Relaxed surfaces of Co5Ir9Mn2 (P-6m2)

Miller indices refer to the conventional cell with roughly a = 5.3 Å, c = 8.6 Å. A slab's termination, or an adsorbate's site, needn't be the most stable one. Unless it was free, the lattice is the bulk crystal's, which may come from another functional.

A (0001) slab (5 Co, 9 Ir and 2 Mn atoms, net moment 3.9 μB), relaxed in RPBE with the first 8 atoms held:
16
Lattice="5.4095 0 0 -2.7048 4.6848 0 0 0 20.7257" pbc="T T F"
Mn 0 3.123 5.836
Ir 1.351 0.78 6.036
Ir 4.059 0.78 6.036
Ir 2.705 3.125 6.036
Co 0 0 8.055
Co -1.315 2.364 8.055
Co 1.315 2.364 8.055
Co 0 4.641 8.055
Ir 1.344 0.776 10.109
Ir 4.065 0.776 10.109
Ir 2.705 3.133 10.109
Mn 0 3.123 10.177
Co 0 0 12.244
Ir -1.345 2.347 12.28
Ir 1.345 2.347 12.28
Ir 0 4.676 12.28

A (0001) slab with N added as an adsorbate (15 Co, 27 Ir, 6 Mn and 1 N atoms, net moment 12 μB), relaxed in RPBE with the first 24 atoms held:
49
Lattice="0 9.3696 0 -8.1143 4.6848 0 0 0 20.7257" pbc="T T F"
Mn -5.41 3.123 5.836
Mn 0 3.123 5.836
Mn -2.705 7.808 5.836
Ir -1.351 0.78 6.036
Ir -2.705 3.125 6.036
Ir -6.764 5.465 6.036
Ir -4.056 5.465 6.036
Ir -1.354 5.465 6.036
Ir -5.41 7.81 6.036
Ir 0 7.81 6.036
Ir -6.76 10.149 6.036
Ir -4.059 10.149 6.036
Co 0 0 8.055
Co -4.095 2.364 8.055
Co -1.315 2.364 8.055
Co -5.41 4.641 8.055
Co 0 4.641 8.055
Co -2.705 4.685 8.055
Co -6.8 7.049 8.055
Co -4.019 7.049 8.055
Co -1.39 7.049 8.055
Co -2.705 9.326 8.055
Co -5.41 9.37 8.055
Co -6.724 11.734 8.055
Ir -1.34 0.785 10.119
Ir -2.695 3.132 10.12
Ir -6.774 5.47 10.119
Ir -4.055 5.464 10.1
Ir -1.355 5.453 10.12
Ir -5.419 7.817 10.12
Ir 0 7.811 10.1
Ir -6.759 10.138 10.12
Ir -4.06 10.149 10.1
Mn -5.409 3.123 10.17
Mn 0 3.123 10.157
Mn -2.705 7.808 10.17
Co -2.76 4.717 12.242
Co 0 9.305 12.241
Co -5.354 9.402 12.242
Ir -5.406 4.669 12.277
Ir -4.042 7.032 12.277
Ir -1.364 7.038 12.277
Ir -2.708 9.354 12.277
Ir -6.75 11.722 12.277
Ir -4.072 11.717 12.277
Ir -1.4 2.314 12.365
Ir 0 4.74 12.365
Ir -6.715 6.999 12.365
N 0 3.123 13.463

A (0001) slab with O added as an adsorbate (15 Co, 27 Ir, 6 Mn and 1 O atoms, net moment 12.1 μB), relaxed in RPBE with the first 24 atoms held:
49
Lattice="0 9.3696 0 -8.1143 4.6848 0 0 0 20.7257" pbc="T T F"
Ir -4.063 2.346 5.946
Ir -1.346 2.346 5.946
Ir -5.41 4.678 5.946
Ir 0 4.678 5.946
Ir -6.768 7.031 5.946
Ir -4.051 7.031 5.946
Ir -1.359 7.031 5.946
Ir -2.705 9.362 5.946
Ir -6.756 11.716 5.946
Co 0 0 5.978
Co -2.705 4.685 5.978
Co -5.41 9.37 5.978
Mn -5.41 3.123 8.025
Mn 0 3.123 8.025
Mn -2.705 7.808 8.025
Ir -1.339 0.773 8.118
Ir -2.705 3.139 8.118
Ir -6.775 5.458 8.118
Ir -4.044 5.458 8.118
Ir -1.366 5.458 8.118
Ir -5.41 7.823 8.118
Ir 0 7.823 8.118
Ir -6.749 10.143 8.118
Ir -4.07 10.143 8.118
Co -1.301 2.36 10.149
Co -1.404 7.044 10.149
Co -4.112 2.376 10.176
Co -5.41 4.635 10.167
Co -8.108 4.702 10.176
Co -2.711 4.702 10.176
Co -6.802 7.025 10.182
Co -4.017 7.025 10.182
Co -8.109 9.326 10.163
Co -2.71 9.326 10.163
Co -5.41 9.385 10.166
Co -6.707 11.746 10.176
Ir -1.346 0.78 12.176
Ir -2.668 3.103 12.159
Ir -1.359 5.465 12.176
Ir -0.036 7.788 12.159
Ir -5.41 7.858 12.167
Ir -6.762 10.157 12.19
Ir -4.057 10.157 12.19
Ir -6.83 5.496 12.257
Ir -3.989 5.496 12.257
Mn -8.11 7.811 12.39
Mn -2.709 7.811 12.39
Mn -5.41 12.418 12.472
O -5.41 4.703 13.48

A (0001) slab with O added as an adsorbate (15 Co, 27 Ir, 6 Mn and 1 O atoms, net moment 12 μB), relaxed in RPBE with the first 24 atoms held:
49
Lattice="0 9.3696 0 -8.1143 4.6848 0 0 0 20.7257" pbc="T T F"
Ir -4.063 2.346 5.946
Ir -1.346 2.346 5.946
Ir -5.41 4.678 5.946
Ir 0 4.678 5.946
Ir -6.768 7.031 5.946
Ir -4.051 7.031 5.946
Ir -1.359 7.031 5.946
Ir -2.705 9.362 5.946
Ir -6.756 11.716 5.946
Co 0 0 5.978
Co -2.705 4.685 5.978
Co -5.41 9.37 5.978
Mn -5.41 3.123 8.025
Mn 0 3.123 8.025
Mn -2.705 7.808 8.025
Ir -1.339 0.773 8.118
Ir -2.705 3.139 8.118
Ir -6.775 5.458 8.118
Ir -4.044 5.458 8.118
Ir -1.366 5.458 8.118
Ir -5.41 7.823 8.118
Ir 0 7.823 8.118
Ir -6.749 10.143 8.118
Ir -4.07 10.143 8.118
Co -4.105 2.37 10.183
Co -1.309 2.362 10.162
Co -8.104 4.679 10.192
Co -5.418 4.654 10.184
Co -2.695 4.675 10.167
Co -6.794 7.045 10.169
Co -4.018 7.048 10.155
Co -1.384 7.046 10.169
Co -8.112 9.325 10.155
Co -2.7 9.322 10.162
Co -5.396 9.366 10.167
Co -6.74 11.734 10.184
Ir -1.382 0.798 12.173
Ir -2.699 3.126 12.188
Ir -3.999 5.492 12.175
Ir -1.337 5.47 12.168
Ir -5.405 7.792 12.168
Ir -6.756 10.087 12.175
Ir -4.056 10.144 12.188
Ir -6.731 5.496 12.271
Ir -0.011 7.766 12.271
Mn -8.102 7.791 12.364
Mn -2.684 7.806 12.364
Mn -5.354 3.091 12.489
O -6.743 3.893 13.559

A (0001) slab with O added as an adsorbate (15 Co, 27 Ir, 6 Mn and 1 O atoms, net moment 11.8 μB), relaxed in RPBE with the first 24 atoms held:
49
Lattice="0 9.3696 0 -8.1143 4.6848 0 0 0 20.7257" pbc="T T F"
Mn -5.41 3.123 5.836
Mn 0 3.123 5.836
Mn -2.705 7.808 5.836
Ir -1.351 0.78 6.036
Ir -2.705 3.125 6.036
Ir -6.764 5.465 6.036
Ir -4.056 5.465 6.036
Ir -1.354 5.465 6.036
Ir -5.41 7.81 6.036
Ir 0 7.81 6.036
Ir -6.76 10.149 6.036
Ir -4.059 10.149 6.036
Co 0 0 8.055
Co -4.095 2.364 8.055
Co -1.315 2.364 8.055
Co -5.41 4.641 8.055
Co 0 4.641 8.055
Co -2.705 4.685 8.055
Co -6.8 7.049 8.055
Co -4.019 7.049 8.055
Co -1.39 7.049 8.055
Co -2.705 9.326 8.055
Co -5.41 9.37 8.055
Co -6.724 11.734 8.055
Ir -1.339 0.786 10.118
Ir -2.694 3.132 10.118
Ir -6.775 5.47 10.118
Ir -4.05 5.462 10.098
Ir -1.355 5.452 10.118
Ir -5.421 7.817 10.118
Ir 0 7.816 10.097
Ir -6.76 10.137 10.118
Ir -4.064 10.146 10.098
Mn -5.409 3.123 10.166
Mn 0 3.123 10.167
Mn -2.705 7.808 10.166
Co -2.747 4.709 12.243
Co 0 9.32 12.242
Co -5.367 9.394 12.243
Ir -4.068 2.354 12.27
Ir -5.414 4.669 12.269
Ir -4.046 7.039 12.27
Ir -1.368 7.031 12.27
Ir -2.7 9.354 12.269
Ir -6.746 11.716 12.27
Ir -1.4 2.315 12.364
Ir 0 4.74 12.363
Ir -6.714 7 12.364
O 0 3.123 13.602

A (0001) slab (15 Co, 27 Ir and 6 Mn atoms, net moment 12 μB), relaxed in RPBE with the first 24 atoms held:
48
Lattice="0 9.3696 0 -8.1143 4.6848 0 0 0 20.7257" pbc="T T F"
Ir -4.063 2.346 5.946
Ir -1.346 2.346 5.946
Ir -5.41 4.678 5.946
Ir 0 4.678 5.946
Ir -6.768 7.031 5.946
Ir -4.051 7.031 5.946
Ir -1.359 7.031 5.946
Ir -2.705 9.362 5.946
Ir -6.756 11.716 5.946
Co 0 0 5.978
Co -2.705 4.685 5.978
Co -5.41 9.37 5.978
Mn -5.41 3.123 8.025
Mn 0 3.123 8.025
Mn -2.705 7.808 8.025
Ir -1.339 0.773 8.118
Ir -2.705 3.139 8.118
Ir -6.775 5.458 8.118
Ir -4.044 5.458 8.118
Ir -1.366 5.458 8.118
Ir -5.41 7.823 8.118
Ir 0 7.823 8.118
Ir -6.749 10.143 8.118
Ir -4.07 10.143 8.118
Co 0 0.001 10.174
Co -1.314 2.363 10.166
Co -5.41 4.642 10.166
Co 0 4.642 10.166
Co -2.705 4.686 10.174
Co -6.8 7.049 10.166
Co -4.019 7.049 10.166
Co -1.391 7.048 10.166
Co -2.705 9.327 10.166
Co -5.41 9.371 10.174
Co -6.724 11.733 10.166
Co -4.095 11.733 10.166
Ir -1.351 0.78 12.187
Ir -2.705 3.124 12.186
Ir -6.763 5.465 12.187
Ir -4.056 5.465 12.187
Ir -1.354 5.465 12.187
Ir -5.41 7.809 12.186
Ir 0 7.809 12.186
Ir -6.761 10.149 12.187
Ir -4.058 10.149 12.187
Mn -5.41 3.123 12.387
Mn 0 3.124 12.387
Mn -2.705 7.808 12.387
